Relaxed structures from a DFT study of the reaction PH3(g) → PH2* + H* (dissociative adsorption) at the two atoms of one dimer (bare Si and bare Si) on clean Si(001)-2×1, with one Ga atom in the nearest like top site that isn't bonded to the site

They can include metastable forms and reference structures, such as a clean host or a free molecule. Learned potentials proposed many of the starting structures, and made any amorphous part.

A slab (GaH35PSi111, net moment 1 μB), relaxed in r2SCAN+rVV10 with the first 64 atoms held:
148
Lattice="15.3748 0 0 0 15.3748 0 0 0 25" pbc="T T F"
H 1.922 0.789 6
H 5.766 0.789 6
H 9.609 0.789 6
H 13.453 0.789 6
H 1.922 3.055 6
H 5.766 3.055 6
H 9.609 3.055 6
H 13.453 3.055 6
H 1.922 4.633 6
H 5.766 4.633 6
H 9.609 4.633 6
H 13.453 4.633 6
H 1.922 6.899 6
H 5.766 6.899 6
H 9.609 6.899 6
H 13.453 6.899 6
H 1.922 8.476 6
H 5.766 8.476 6
H 9.609 8.476 6
H 13.453 8.476 6
H 1.922 10.742 6
H 5.766 10.742 6
H 9.609 10.742 6
H 13.453 10.742 6
H 1.922 12.32 6
H 5.766 12.32 6
H 9.609 12.32 6
H 13.453 12.32 6
H 1.922 14.586 6
H 5.766 14.586 6
H 9.609 14.586 6
H 13.453 14.586 6
Si 1.922 1.922 6.968
Si 5.766 1.922 6.968
Si 9.609 1.922 6.968
Si 13.453 1.922 6.968
Si 1.922 5.766 6.968
Si 5.766 5.766 6.968
Si 9.609 5.766 6.968
Si 13.453 5.766 6.968
Si 1.922 9.609 6.968
Si 5.766 9.609 6.968
Si 9.609 9.609 6.968
Si 13.453 9.609 6.968
Si 1.922 13.453 6.968
Si 5.766 13.453 6.968
Si 9.609 13.453 6.968
Si 13.453 13.453 6.968
Si 0 1.922 8.327
Si 3.844 1.922 8.327
Si 7.687 1.922 8.327
Si 11.531 1.922 8.327
Si 0 5.766 8.327
Si 3.844 5.766 8.327
Si 7.687 5.766 8.327
Si 11.531 5.766 8.327
Si 0 9.609 8.327
Si 3.844 9.609 8.327
Si 7.687 9.609 8.327
Si 11.531 9.609 8.327
Si 0 13.453 8.327
Si 3.844 13.453 8.327
Si 7.687 13.453 8.327
Si 11.531 13.453 8.327
Si 7.673 0 9.69
Si 11.584 0.002 9.69
Si 3.869 3.842 9.685
Si 7.639 3.844 9.691
Si 11.552 3.844 9.689
Si 15.32 3.844 9.681
Si 3.899 7.693 9.67
Si 7.672 7.687 9.689
Si 11.584 7.685 9.687
Si 15.359 7.69 9.678
Si 3.862 11.533 9.685
Si 7.619 11.531 9.682
Si 11.546 11.531 9.686
Si 15.318 11.531 9.681
Si 3.895 15.369 9.675
Si 15.357 15.372 9.679
Si 1.903 3.843 10.941
Si 1.952 7.691 10.933
Si 1.898 11.531 10.944
Si 9.572 11.53 10.94
Si 1.946 15.372 10.941
Si 9.634 0.013 10.971
Si 9.592 3.844 10.967
Si 9.633 7.674 10.967
Si 5.748 3.846 11.143
Si 13.436 3.843 11.137
Si 5.779 7.706 11.12
Si 13.483 7.692 11.125
Si 5.735 11.529 11.147
Si 13.43 11.532 11.135
Si 5.779 15.356 11.122
Si 13.484 15.37 11.131
Si 1.92 1.919 12.265
Si 9.636 1.938 12.318
Si 1.926 5.766 12.251
Si 9.637 5.752 12.316
Si 1.926 9.611 12.257
Si 9.607 9.611 12.278
Si 9.606 13.447 12.277
Si 1.92 13.454 12.271
Si 5.73 1.895 12.516
Si 13.466 1.91 12.534
Si 5.722 5.796 12.518
Si 13.47 5.779 12.528
Si 13.463 9.611 12.536
Si 13.46 13.45 12.542
Si 5.753 9.608 12.558
Si 5.761 13.45 12.557
Si 0.132 5.678 13.748
Si 3.726 1.807 13.801
Si 7.724 1.87 13.79
Si 11.469 1.857 13.812
Si 0.106 2.025 13.796
Si 7.722 5.823 13.788
Si 11.472 5.833 13.804
Si 3.717 5.901 13.803
Si 3.722 9.484 13.812
Si 11.442 9.515 13.795
Si 0.13 9.698 13.759
Si 7.784 9.747 13.822
Si 0.104 13.343 13.807
Si 7.788 13.314 13.821
Si 11.437 13.547 13.799
Si 3.73 13.557 13.81
Si 2.859 3.855 14.507
Si 8.735 7.762 14.522
Si 2.847 11.519 14.524
Si 10.546 11.529 14.54
Si 8.736 15.302 14.514
Si 0.989 15.373 14.54
Ga 8.67 3.847 14.71
Si 0.864 7.686 14.758
Si 11.047 3.847 14.98
Si 10.947 0.003 15.231
Si 0.635 3.862 15.214
Si 10.958 7.685 15.235
Si 0.623 11.509 15.234
Si 3.223 7.689 15.324
Si 8.322 11.53 15.291
Si 3.212 15.373 15.267
H 13.739 7.67 16.687
P 15.15 7.675 16.774
H 0.034 6.573 17.609
H 0.024 8.769 17.624

A slab (GaH35PSi111, net moment 1 μB), relaxed in r2SCAN+rVV10 with the first 64 atoms held:
148
Lattice="15.3748 0 0 0 15.3748 0 0 0 25" pbc="T T F"
H 1.922 0.789 6
H 5.766 0.789 6
H 9.609 0.789 6
H 13.453 0.789 6
H 1.922 3.055 6
H 5.766 3.055 6
H 9.609 3.055 6
H 13.453 3.055 6
H 1.922 4.633 6
H 5.766 4.633 6
H 9.609 4.633 6
H 13.453 4.633 6
H 1.922 6.899 6
H 5.766 6.899 6
H 9.609 6.899 6
H 13.453 6.899 6
H 1.922 8.476 6
H 5.766 8.476 6
H 9.609 8.476 6
H 13.453 8.476 6
H 1.922 10.742 6
H 5.766 10.742 6
H 9.609 10.742 6
H 13.453 10.742 6
H 1.922 12.32 6
H 5.766 12.32 6
H 9.609 12.32 6
H 13.453 12.32 6
H 1.922 14.586 6
H 5.766 14.586 6
H 9.609 14.586 6
H 13.453 14.586 6
Si 1.922 1.922 6.968
Si 5.766 1.922 6.968
Si 9.609 1.922 6.968
Si 13.453 1.922 6.968
Si 1.922 5.766 6.968
Si 5.766 5.766 6.968
Si 9.609 5.766 6.968
Si 13.453 5.766 6.968
Si 1.922 9.609 6.968
Si 5.766 9.609 6.968
Si 9.609 9.609 6.968
Si 13.453 9.609 6.968
Si 1.922 13.453 6.968
Si 5.766 13.453 6.968
Si 9.609 13.453 6.968
Si 13.453 13.453 6.968
Si 0 1.922 8.327
Si 3.844 1.922 8.327
Si 7.687 1.922 8.327
Si 11.531 1.922 8.327
Si 0 5.766 8.327
Si 3.844 5.766 8.327
Si 7.687 5.766 8.327
Si 11.531 5.766 8.327
Si 0 9.609 8.327
Si 3.844 9.609 8.327
Si 7.687 9.609 8.327
Si 11.531 9.609 8.327
Si 0 13.453 8.327
Si 3.844 13.453 8.327
Si 7.687 13.453 8.327
Si 11.531 13.453 8.327
Si 7.675 0.001 9.692
Si 11.582 0.003 9.688
Si 3.876 3.843 9.688
Si 7.646 3.842 9.69
Si 11.55 3.842 9.688
Si 15.323 3.842 9.678
Si 3.886 7.692 9.679
Si 7.656 7.686 9.684
Si 11.574 7.684 9.687
Si 15.354 7.69 9.681
Si 3.873 11.532 9.687
Si 7.633 11.533 9.684
Si 11.548 11.535 9.682
Si 15.323 11.533 9.678
Si 3.896 15.368 9.671
Si 15.355 15.373 9.685
Si 1.905 3.842 10.938
Si 1.904 11.533 10.939
Si 9.586 11.537 10.948
Si 1.951 15.372 10.941
Si 9.636 0.022 10.974
Si 9.595 3.845 10.971
Si 1.937 7.69 10.952
Si 9.617 7.675 10.954
Si 5.76 3.844 11.146
Si 13.437 3.835 11.129
Si 5.764 7.701 11.126
Si 13.473 7.692 11.126
Si 5.751 11.526 11.148
Si 13.432 11.543 11.124
Si 5.776 15.353 11.119
Si 13.476 15.373 11.136
Si 1.916 1.92 12.266
Si 9.632 1.943 12.325
Si 1.889 5.761 12.265
Si 9.56 5.758 12.301
Si 1.894 9.616 12.27
Si 9.545 9.609 12.254
Si 1.919 13.452 12.269
Si 9.607 13.458 12.286
Si 5.731 1.889 12.513
Si 13.453 1.913 12.541
Si 5.787 5.788 12.53
Si 13.473 5.768 12.519
Si 13.475 9.624 12.519
Si 13.448 13.453 12.547
Si 5.814 9.608 12.56
Si 5.763 13.45 12.556
Si 11.444 5.733 13.738
Si 11.424 9.611 13.714
Si 3.729 1.793 13.803
Si 7.721 1.858 13.785
Si 11.457 1.868 13.828
Si 0.098 2.019 13.793
Si 0.105 5.66 13.791
Si 3.75 5.787 13.755
Si 7.757 5.945 13.838
Si 3.757 9.596 13.764
Si 7.832 9.586 13.842
Si 0.108 9.717 13.798
Si 7.783 13.318 13.829
Si 0.098 13.352 13.801
Si 3.732 13.569 13.812
Si 11.431 13.566 13.821
Si 0.987 -0.001 14.532
Si 2.813 3.801 14.532
Si 2.802 11.57 14.548
Si 10.474 11.572 14.542
Si 8.735 15.302 14.525
Ga 8.546 3.887 14.698
Si 0.674 7.687 14.828
Si 10.562 7.683 14.761
Si 2.986 7.69 14.878
Si 10.943 3.831 15.002
Si 0.593 3.834 15.248
Si 8.268 11.477 15.225
Si 10.948 0.018 15.258
Si 8.226 7.749 15.309
Si 0.582 11.538 15.264
Si 3.208 15.372 15.274
H 13.061 7.723 16.745
P 11.65 7.704 16.782
H 11.397 6.598 17.614
H 11.364 8.784 17.639

A slab (GaH35PSi111, net moment 1 μB), relaxed in r2SCAN+rVV10 with the first 64 atoms held:
148
Lattice="15.3748 0 0 0 15.3748 0 0 0 25" pbc="T T F"
H 1.922 0.789 6
H 5.766 0.789 6
H 9.609 0.789 6
H 13.453 0.789 6
H 1.922 3.055 6
H 5.766 3.055 6
H 9.609 3.055 6
H 13.453 3.055 6
H 1.922 4.633 6
H 5.766 4.633 6
H 9.609 4.633 6
H 13.453 4.633 6
H 1.922 6.899 6
H 5.766 6.899 6
H 9.609 6.899 6
H 13.453 6.899 6
H 1.922 8.476 6
H 5.766 8.476 6
H 9.609 8.476 6
H 13.453 8.476 6
H 1.922 10.742 6
H 5.766 10.742 6
H 9.609 10.742 6
H 13.453 10.742 6
H 1.922 12.32 6
H 5.766 12.32 6
H 9.609 12.32 6
H 13.453 12.32 6
H 1.922 14.586 6
H 5.766 14.586 6
H 9.609 14.586 6
H 13.453 14.586 6
Si 1.922 1.922 6.968
Si 5.766 1.922 6.968
Si 9.609 1.922 6.968
Si 13.453 1.922 6.968
Si 1.922 5.766 6.968
Si 5.766 5.766 6.968
Si 9.609 5.766 6.968
Si 13.453 5.766 6.968
Si 1.922 9.609 6.968
Si 5.766 9.609 6.968
Si 9.609 9.609 6.968
Si 13.453 9.609 6.968
Si 1.922 13.453 6.968
Si 5.766 13.453 6.968
Si 9.609 13.453 6.968
Si 13.453 13.453 6.968
Si 0 1.922 8.327
Si 3.844 1.922 8.327
Si 7.687 1.922 8.327
Si 11.531 1.922 8.327
Si 0 5.766 8.327
Si 3.844 5.766 8.327
Si 7.687 5.766 8.327
Si 11.531 5.766 8.327
Si 0 9.609 8.327
Si 3.844 9.609 8.327
Si 7.687 9.609 8.327
Si 11.531 9.609 8.327
Si 0 13.453 8.327
Si 3.844 13.453 8.327
Si 7.687 13.453 8.327
Si 11.531 13.453 8.327
Si 7.676 0 9.688
Si 11.583 0.002 9.69
Si 3.867 3.844 9.688
Si 7.647 3.844 9.693
Si 11.55 3.844 9.692
Si 15.31 3.845 9.682
Si 3.898 7.692 9.67
Si 7.675 7.687 9.685
Si 11.583 7.683 9.689
Si 15.353 7.69 9.68
Si 3.862 11.531 9.686
Si 7.629 11.531 9.682
Si 11.553 11.534 9.682
Si 15.312 11.531 9.681
Si 3.899 15.368 9.671
Si 15.355 15.372 9.681
Si 1.892 3.844 10.939
Si 1.948 7.689 10.931
Si 1.891 11.53 10.941
Si 9.587 11.537 10.937
Si 1.95 15.372 10.934
Si 9.633 0.018 10.973
Si 9.596 3.853 10.977
Si 9.631 7.675 10.966
Si 5.752 3.841 11.139
Si 13.431 3.848 11.148
Si 5.78 7.702 11.113
Si 13.48 7.691 11.135
Si 5.741 11.53 11.14
Si 13.428 11.528 11.14
Si 5.782 15.354 11.116
Si 13.481 15.371 11.135
Si 1.921 1.918 12.261
Si 9.641 1.941 12.318
Si 1.917 5.771 12.26
Si 9.634 5.758 12.322
Si 1.923 9.605 12.265
Si 9.621 9.621 12.254
Si 1.923 13.453 12.266
Si 9.61 13.452 12.279
Si 5.739 1.89 12.511
Si 13.459 1.911 12.54
Si 5.741 5.791 12.512
Si 13.444 5.783 12.548
Si 5.775 9.607 12.542
Si 13.445 9.608 12.547
Si 13.453 13.449 12.545
Si 5.769 13.449 12.551
Si 3.735 1.802 13.792
Si 7.73 1.856 13.785
Si 11.462 1.86 13.822
Si 0.107 2.022 13.792
Si 0.102 5.665 13.793
Si 7.739 5.82 13.775
Si 3.735 5.881 13.786
Si 11.446 5.858 13.835
Si 3.746 9.502 13.793
Si 11.422 9.484 13.809
Si 0.104 9.709 13.799
Si 7.827 9.717 13.752
Si 0.106 13.346 13.8
Si 7.788 13.302 13.824
Si 11.432 13.542 13.808
Si 3.74 13.561 13.8
Si 2.865 3.842 14.514
Si 0.99 7.686 14.547
Si 2.856 11.53 14.527
Si 10.544 11.512 14.528
Si 8.739 15.29 14.516
Si 0.993 15.373 14.535
Ga 8.645 3.837 14.715
Si 8.611 7.748 14.768
Si 11.024 3.852 14.981
Si 10.948 0.001 15.241
Si 0.644 3.843 15.236
Si 3.229 7.689 15.261
Si 10.964 7.689 15.32
Si 0.634 11.527 15.25
Si 8.315 11.494 15.254
Si 3.218 15.372 15.264
H 6.084 7.826 16.666
P 7.494 7.827 16.77
H 7.738 8.969 17.556
H 7.725 6.783 17.686
